Relaxed structures: F-43m YNiSb(100) on P4mm BaTiO3(100)

4 cells of YNiSb(100) on 5 of BaTiO3(100), with [01-1] along [02-1]; the film is strained by +1.1% and −0.4% in the plane and +0.0% along its normal. The learned potential PET-MAD placed the film on the substrate, for up to three pairs of terminations. DFT then relaxed up to 6 Å on each side of the interface, with the rest of the substrate held and the rest of the film rigid, and the same atoms of each slab alone.

The interface (25 Ba, 28 Ni, 75 O, 28 Sb, 25 Ti and 28 Y atoms), relaxed in r2SCAN+rVV10:
209
Lattice="-7.9523 4.0379 0 -3.9762 -8.0758 0 0 0 56" pbc="T T F"
Ba -3.967 -8.055 7.644
O -5.971 -6.108 7.599
Ba -7.943 -4.018 7.644
Ba -3.967 -4.018 7.644
O -9.947 -2.07 7.599
O -5.971 -2.07 7.599
O -1.995 -2.07 7.599
Ba -7.943 0.02 7.644
Ba -3.966 0.02 7.644
O -5.971 1.968 7.599
O -3.985 -6.096 9.51
Ti -5.949 -6.001 9.492
O -9.943 -4.107 9.502
O -5.966 -4.107 9.502
O -7.961 -2.058 9.51
O -3.985 -2.058 9.51
Ti -9.925 -1.964 9.492
Ti -5.949 -1.964 9.492
Ti -1.972 -1.964 9.492
O -9.943 -0.069 9.502
O -5.966 -0.069 9.502
O -1.99 -0.069 9.502
O -7.961 1.98 9.51
O -3.985 1.98 9.51
Ti -5.949 2.074 9.492
Ba -3.973 -8.062 11.55
O -5.966 -6.103 11.539
Ba -7.949 -4.024 11.55
Ba -3.973 -4.024 11.55
O -9.943 -2.065 11.539
O -5.966 -2.065 11.539
O -1.99 -2.065 11.539
Ba -7.949 0.014 11.55
Ba -3.973 0.014 11.55
O -5.966 1.973 11.539
O -3.976 -6.101 13.51
Ti -5.964 -5.989 13.51
O -9.94 -4.123 13.51
O -5.964 -4.123 13.51
O -7.952 -2.064 13.51
O -3.976 -2.063 13.51
Ti -9.94 -1.951 13.51
Ti -5.964 -1.951 13.51
Ti -1.988 -1.951 13.51
O -9.94 -0.085 13.51
O -5.964 -0.085 13.51
O -1.988 -0.085 13.51
O -7.952 1.974 13.51
O -3.976 1.974 13.51
Ti -5.964 2.087 13.51
Ba -3.976 -8.063 15.498
O -5.964 -6.101 15.498
Ba -7.952 -4.025 15.498
Ba -3.976 -4.025 15.498
O -9.94 -2.064 15.498
O -5.964 -2.063 15.498
O -1.988 -2.063 15.498
Ba -7.952 0.013 15.498
Ba -3.976 0.013 15.498
O -5.964 1.974 15.498
O -3.976 -6.101 17.486
Ti -5.964 -5.989 17.486
O -9.94 -4.123 17.486
O -5.964 -4.123 17.486
O -7.952 -2.064 17.486
O -3.976 -2.063 17.486
Ti -9.94 -1.951 17.486
Ti -5.964 -1.951 17.486
Ti -1.988 -1.951 17.486
O -9.94 -0.085 17.486
O -5.964 -0.085 17.486
O -1.988 -0.085 17.486
O -7.952 1.974 17.486
O -3.976 1.974 17.486
Ti -5.964 2.087 17.486
Ba -3.976 -8.063 19.474
O -5.964 -6.101 19.474
Ba -7.952 -4.025 19.474
Ba -3.976 -4.025 19.474
O -9.94 -2.064 19.474
O -5.964 -2.063 19.474
O -1.988 -2.063 19.474
Ba -7.952 0.013 19.474
Ba -3.976 0.013 19.474
O -5.964 1.974 19.474
Ti -5.949 -5.983 21.434
O -7.978 -2.081 21.44
Ti -9.903 -1.979 21.427
Ti -1.958 -1.957 21.417
Ti -5.926 -1.939 21.423
O -3.982 1.981 21.441
Ti -5.944 2.082 21.416
O -3.996 -6.115 21.508
O -9.958 -4.108 21.473
O -5.956 -4.14 21.484
O -3.991 -2.065 21.484
O -9.949 -0.1 21.477
O -5.968 -0.077 21.459
O -1.993 -0.098 21.473
O -7.971 1.96 21.482
Ba -7.948 -4.05 23.445
O -6.06 -2.049 23.399
O -5.884 1.98 23.403
Ba -4.021 -8.029 23.486
Ba -3.909 -4.103 23.489
O -1.991 -2.051 23.499
Ba -8 -0.062 23.472
Ba -3.928 0.037 23.471
O -6.061 -6.114 23.56
O -9.835 -2.036 23.578
O -5.971 -0.025 25.203
Ti -6.111 1.967 25.249
O -3.969 -6.077 25.309
Ti -5.817 -2.017 25.251
O -4.007 -2.005 25.266
O -7.926 1.985 25.263
O -9.947 -4.135 25.403
O -5.944 -4.005 25.368
Ti -1.98 -2.02 25.371
Ti -6.029 -5.826 25.499
Ti -9.852 -2.317 25.524
O -7.907 -2.072 25.802
O -4.014 2.024 25.8
O -2.107 -3.832 25.896
O -1.86 -0.18 25.867
Ni -3.961 -6.041 27.103
Ni -5.942 -0.006 27.052
Y -2.755 -3.863 28.042
Y -1.181 -0.135 28.021
Y -7.215 -2.143 28.086
Y -4.679 2.186 28.065
Sb -5.791 -5.068 28.527
Sb -10.083 -2.957 28.533
Sb -4.137 -1.035 28.47
Sb -7.74 1.077 28.462
Ni -4.959 -3.015 29.909
Ni -8.915 -0.966 29.908
Ni -2.97 1.013 29.899
Ni -6.922 3.061 29.901
Sb -2.955 -3.993 31.438
Sb -6.937 -2.008 31.438
Sb -0.972 0.004 31.432
Sb -4.942 2.058 31.433
Y -3.96 -0.988 31.536
Y -7.917 1.039 31.535
Y -5.94 -5.042 31.555
Y -9.916 -2.987 31.557
Ni -3.95 -6.031 33.075
Ni -7.926 -4.012 33.075
Ni -1.962 -1.993 33.075
Ni -5.938 0.026 33.075
Sb -5.939 -5.02 34.653
Y -2.957 -4.011 34.65
Sb -9.915 -3.001 34.653
Y -6.933 -1.992 34.65
Sb -3.951 -0.982 34.653
Y -0.969 0.026 34.65
Sb -7.927 1.037 34.653
Y -4.945 2.045 34.65
Ni -4.944 -3.003 36.232
Ni -8.921 -0.984 36.232
Ni -2.956 1.035 36.232
Ni -6.933 3.054 36.232
Y -5.939 -5.021 37.807
Sb -2.957 -4.011 37.81
Y -9.915 -3.002 37.807
Sb -6.933 -1.992 37.81
Y -3.951 -0.983 37.807
Sb -0.969 0.027 37.81
Y -7.927 1.036 37.807
Sb -4.945 2.046 37.81
Ni -3.95 -6.031 39.389
Ni -7.926 -4.012 39.389
Ni -1.962 -1.993 39.389
Ni -5.938 0.026 39.389
Sb -5.939 -5.02 40.967
Y -2.957 -4.011 40.964
Sb -9.915 -3.001 40.967
Y -6.933 -1.992 40.964
Sb -3.951 -0.982 40.967
Y -0.969 0.026 40.964
Sb -7.927 1.037 40.967
Y -4.945 2.045 40.964
Ni -4.944 -3.003 42.545
Ni -8.921 -0.984 42.545
Ni -2.956 1.035 42.545
Ni -6.933 3.054 42.545
Y -5.939 -5.014 44.105
Sb -2.953 -4.015 44.105
Y -9.92 -3.008 44.105
Sb -6.944 -1.988 44.105
Y -3.956 -0.989 44.105
Sb -0.979 0.031 44.105
Y -7.927 1.043 44.105
Sb -4.941 2.042 44.105
Ni -3.952 -6.031 45.67
Ni -7.928 -4.013 45.669
Ni -1.964 -1.994 45.669
Ni -5.94 0.026 45.67
Y -2.883 -4.052 47.227
Y -7.018 -1.95 47.227
Y -1.054 0.069 47.227
Y -4.871 2.005 47.227
Sb -5.939 -5.012 47.286
Sb -9.927 -3.012 47.288
Sb -3.963 -0.993 47.288
Sb -7.927 1.045 47.286
Ni -4.947 -3.005 48.397
Ni -6.935 3.052 48.397

The strained slab of F-43m YNiSb(100) alone (28 Ni, 28 Sb and 28 Y atoms), relaxed in r2SCAN+rVV10:
84
Lattice="-7.9523 4.0379 0 -3.9762 -8.0758 0 0 0 34.56" pbc="T T F"
Ni -3.934 -6.006 6.734
Ni -5.922 0.051 6.734
Sb -5.919 -4.996 7.802
Y -2.899 -3.898 7.838
Sb -9.9 -2.976 7.802
Y -6.955 -2.054 7.838
Sb -3.936 -0.957 7.802
Y -0.991 -0.035 7.838
Sb -7.907 1.061 7.802
Y -4.887 2.159 7.838
Ni -4.928 -2.978 9.433
Ni -8.905 -0.958 9.433
Ni -2.941 1.061 9.433
Ni -6.916 3.079 9.433
Y -5.913 -5.002 10.97
Sb -2.936 -3.979 10.973
Y -9.909 -2.973 10.97
Sb -6.922 -1.977 10.973
Y -3.944 -0.954 10.97
Sb -0.957 0.042 10.973
Y -7.901 1.055 10.97
Sb -4.924 2.078 10.973
Ni -3.936 -6.008 12.546
Ni -7.912 -3.989 12.546
Ni -1.948 -1.97 12.546
Ni -5.924 0.049 12.546
Sb -5.924 -4.997 14.124
Y -2.943 -3.988 14.121
Sb -9.9 -2.978 14.124
Y -6.919 -1.969 14.121
Sb -3.936 -0.959 14.124
Y -0.954 0.05 14.121
Sb -7.912 1.06 14.124
Y -4.931 2.069 14.121
Ni -4.93 -2.979 15.703
Ni -8.906 -0.96 15.703
Ni -2.942 1.059 15.703
Ni -6.918 3.078 15.703
Y -5.925 -4.998 17.278
Sb -2.942 -3.987 17.281
Y -9.901 -2.979 17.278
Sb -6.918 -1.968 17.281
Y -3.937 -0.96 17.278
Sb -0.954 0.051 17.281
Y -7.913 1.059 17.278
Sb -4.93 2.07 17.281
Ni -3.936 -6.008 18.86
Ni -7.912 -3.989 18.86
Ni -1.948 -1.97 18.86
Ni -5.924 0.049 18.86
Sb -5.924 -4.997 20.438
Y -2.943 -3.988 20.435
Sb -9.9 -2.978 20.438
Y -6.919 -1.969 20.435
Sb -3.936 -0.959 20.438
Y -0.954 0.05 20.435
Sb -7.912 1.06 20.438
Y -4.931 2.069 20.435
Ni -4.93 -2.979 22.016
Ni -8.906 -0.96 22.016
Ni -2.942 1.059 22.016
Ni -6.918 3.078 22.016
Y -5.924 -4.991 23.576
Sb -2.938 -3.992 23.576
Y -9.906 -2.985 23.576
Sb -6.929 -1.964 23.576
Y -3.942 -0.966 23.576
Sb -0.965 0.055 23.576
Y -7.912 1.066 23.576
Sb -4.926 2.065 23.576
Ni -3.937 -6.008 25.141
Ni -7.914 -3.989 25.14
Ni -1.949 -1.97 25.14
Ni -5.925 0.049 25.141
Y -2.869 -4.029 26.698
Y -7.003 -1.927 26.698
Y -1.039 0.092 26.698
Y -4.857 2.028 26.698
Sb -5.924 -4.988 26.757
Sb -9.912 -2.989 26.759
Sb -3.948 -0.97 26.759
Sb -7.912 1.068 26.757
Ni -4.932 -2.982 27.868
Ni -6.92 3.075 27.868

The interface (25 Ba, 28 Ni, 75 O, 28 Sb, 25 Ti and 28 Y atoms), relaxed in r2SCAN+rVV10:
209
Lattice="-7.9523 4.0379 0 -3.9762 -8.0758 0 0 0 56" pbc="T T F"
O -3.88 -6.147 7.253
O -9.894 -4.188 7.275
O -5.917 -4.189 7.275
O -7.856 -2.109 7.253
O -3.88 -2.109 7.253
O -9.893 -0.151 7.275
O -5.917 -0.151 7.275
O -1.941 -0.151 7.275
O -7.856 1.929 7.253
O -3.88 1.929 7.253
Ti -6.04 -5.98 7.385
Ti -10.016 -1.942 7.385
Ti -6.04 -1.942 7.385
Ti -2.064 -1.942 7.385
Ti -6.04 2.096 7.385
Ba -7.971 -4.029 9.186
Ba -3.995 -4.029 9.186
Ba -7.971 0.009 9.186
Ba -3.995 0.009 9.186
Ba -0.019 0.009 9.186
O -5.942 -6.109 9.265
O -9.918 -2.072 9.265
O -5.942 -2.072 9.265
O -1.966 -2.072 9.265
O -5.942 1.966 9.265
O -3.928 -6.114 11.253
Ti -6.033 -5.975 11.271
O -9.921 -4.141 11.255
O -5.945 -4.141 11.255
O -7.904 -2.076 11.253
O -3.928 -2.076 11.253
Ti -10.009 -1.937 11.271
Ti -6.033 -1.937 11.271
Ti -2.057 -1.937 11.271
O -9.921 -0.103 11.255
O -5.945 -0.103 11.255
O -1.969 -0.103 11.255
O -7.904 1.962 11.253
O -3.928 1.962 11.253
Ti -6.033 2.101 11.271
Ba -3.976 -8.063 13.239
O -5.964 -6.101 13.239
Ba -7.952 -4.025 13.239
Ba -3.976 -4.025 13.239
O -9.94 -2.064 13.239
O -5.964 -2.063 13.239
O -1.988 -2.063 13.239
Ba -7.952 0.013 13.239
Ba -3.976 0.013 13.239
O -5.964 1.974 13.239
O -3.976 -6.101 15.227
Ti -5.964 -5.989 15.227
O -9.94 -4.123 15.227
O -5.964 -4.123 15.227
O -7.952 -2.064 15.227
O -3.976 -2.063 15.227
Ti -9.94 -1.951 15.227
Ti -5.964 -1.951 15.227
Ti -1.988 -1.951 15.227
O -9.94 -0.085 15.227
O -5.964 -0.085 15.227
O -1.988 -0.085 15.227
O -7.952 1.974 15.227
O -3.976 1.974 15.227
Ti -5.964 2.087 15.227
Ba -3.976 -8.063 17.215
O -5.964 -6.101 17.215
Ba -7.952 -4.025 17.215
Ba -3.976 -4.025 17.215
O -9.94 -2.064 17.215
O -5.964 -2.063 17.215
O -1.988 -2.063 17.215
Ba -7.952 0.013 17.215
Ba -3.976 0.013 17.215
O -5.964 1.974 17.215
O -3.976 -6.101 19.203
Ti -5.964 -5.989 19.203
O -9.94 -4.123 19.203
O -5.964 -4.123 19.203
O -7.952 -2.064 19.203
O -3.976 -2.063 19.203
Ti -9.94 -1.951 19.203
Ti -5.964 -1.951 19.203
Ti -1.988 -1.951 19.203
O -9.94 -0.085 19.203
O -5.964 -0.085 19.203
O -1.988 -0.085 19.203
O -7.952 1.974 19.203
O -3.976 1.974 19.203
Ti -5.964 2.087 19.203
O -5.963 -6.096 21.236
Ba -11.914 -4.043 21.172
Ba -7.973 -4.015 21.172
Ba -3.954 -4.014 21.173
O -9.956 -2.07 21.175
O -5.962 -2.085 21.157
O -1.98 -2.051 21.158
Ba -7.958 0.011 21.171
Ba -4.003 -0.005 21.171
O -5.944 1.978 21.178
Ti -5.978 -6.022 23.13
O -9.933 -4.108 23.203
O -5.948 -4.148 23.222
O -7.947 -2.068 23.17
O -3.96 -2.05 23.163
Ti -9.937 -1.981 23.246
Ti -5.989 -1.981 23.221
Ti -2.012 -1.934 23.225
O -9.943 -0.079 23.2
O -5.962 -0.072 23.199
O -1.992 -0.025 23.221
O -7.938 1.994 23.168
Ti -6.008 2.081 23.24
O -3.983 -6.106 23.256
O -3.945 1.97 23.257
Ba -3.985 -8.042 25.131
Ba -7.938 -4.069 25.117
Ba -3.912 -4.001 25.084
O -9.884 -2.073 25.133
O -5.937 -2.114 25.058
O -1.987 -2.028 25.064
Ba -7.972 0.013 25.071
Ba -4.074 -0.014 25.098
O -6.009 1.981 25.136
O -5.962 -6.095 25.363
Ni -5.952 -6.092 27.189
Ni -7.931 -0.041 27.948
Sb -4.033 -7.083 28.717
Sb -7.86 -5.111 28.715
Sb -2.029 -3.054 28.72
Y -9.041 -2.21 28.694
Sb -5.883 -1.071 28.717
Y -6.826 2.13 28.688
Y -4.954 -4.058 28.767
Y -2.959 -0.065 28.763
Ni -2.978 -5.101 30.332
Ni -6.946 -3.082 30.326
Ni -0.968 -1.042 30.325
Ni -4.936 0.977 30.328
Y -3.962 -7.111 31.877
Y -7.928 -5.09 31.876
Sb -4.949 -4.075 31.888
Y -1.961 -3.078 31.874
Sb -8.931 -2.068 31.855
Y -5.952 -1.046 31.873
Sb -2.964 -0.049 31.887
Sb -6.935 1.981 31.852
Ni -5.945 -6.101 33.446
Ni -9.921 -4.082 33.446
Ni -3.956 -2.063 33.446
Ni -7.933 -0.044 33.446
Sb -3.957 -7.109 35.024
Sb -7.933 -5.09 35.024
Y -4.951 -4.081 35.022
Sb -1.969 -3.071 35.024
Y -8.927 -2.062 35.022
Sb -5.945 -1.052 35.024
Y -2.963 -0.043 35.022
Y -6.939 1.976 35.022
Ni -2.962 -5.091 36.603
Ni -6.939 -3.072 36.603
Ni -0.974 -1.053 36.603
Ni -4.95 0.966 36.603
Y -3.957 -7.11 38.178
Y -7.933 -5.091 38.178
Sb -4.951 -4.08 38.181
Y -1.969 -3.072 38.178
Sb -8.927 -2.061 38.181
Y -5.945 -1.053 38.178
Sb -2.963 -0.042 38.181
Sb -6.939 1.977 38.181
Ni -5.945 -6.101 39.76
Ni -9.921 -4.082 39.76
Ni -3.956 -2.063 39.76
Ni -7.933 -0.044 39.76
Sb -3.957 -7.109 41.338
Sb -7.933 -5.09 41.338
Y -4.951 -4.081 41.335
Sb -1.969 -3.071 41.338
Y -8.927 -2.062 41.335
Sb -5.945 -1.052 41.338
Y -2.963 -0.043 41.335
Y -6.939 1.976 41.335
Ni -2.962 -5.091 42.917
Ni -6.939 -3.072 42.917
Ni -0.974 -1.053 42.917
Ni -4.95 0.966 42.917
Y -3.962 -7.116 44.476
Y -7.933 -5.084 44.477
Sb -4.947 -4.084 44.476
Y -1.969 -3.065 44.477
Sb -8.938 -2.057 44.476
Y -5.95 -1.059 44.476
Sb -2.973 -0.038 44.476
Sb -6.935 1.972 44.476
Ni -5.946 -6.1 46.041
Ni -9.922 -4.082 46.04
Ni -3.958 -2.063 46.04
Ni -7.934 -0.044 46.041
Y -4.878 -4.122 47.598
Y -9.012 -2.019 47.599
Y -3.048 0 47.599
Y -6.865 1.935 47.598
Sb -3.969 -7.119 47.66
Sb -7.933 -5.081 47.657
Sb -1.969 -3.062 47.657
Sb -5.957 -1.063 47.66
Ni -6.941 -3.075 48.768
Ni -0.977 -1.056 48.768
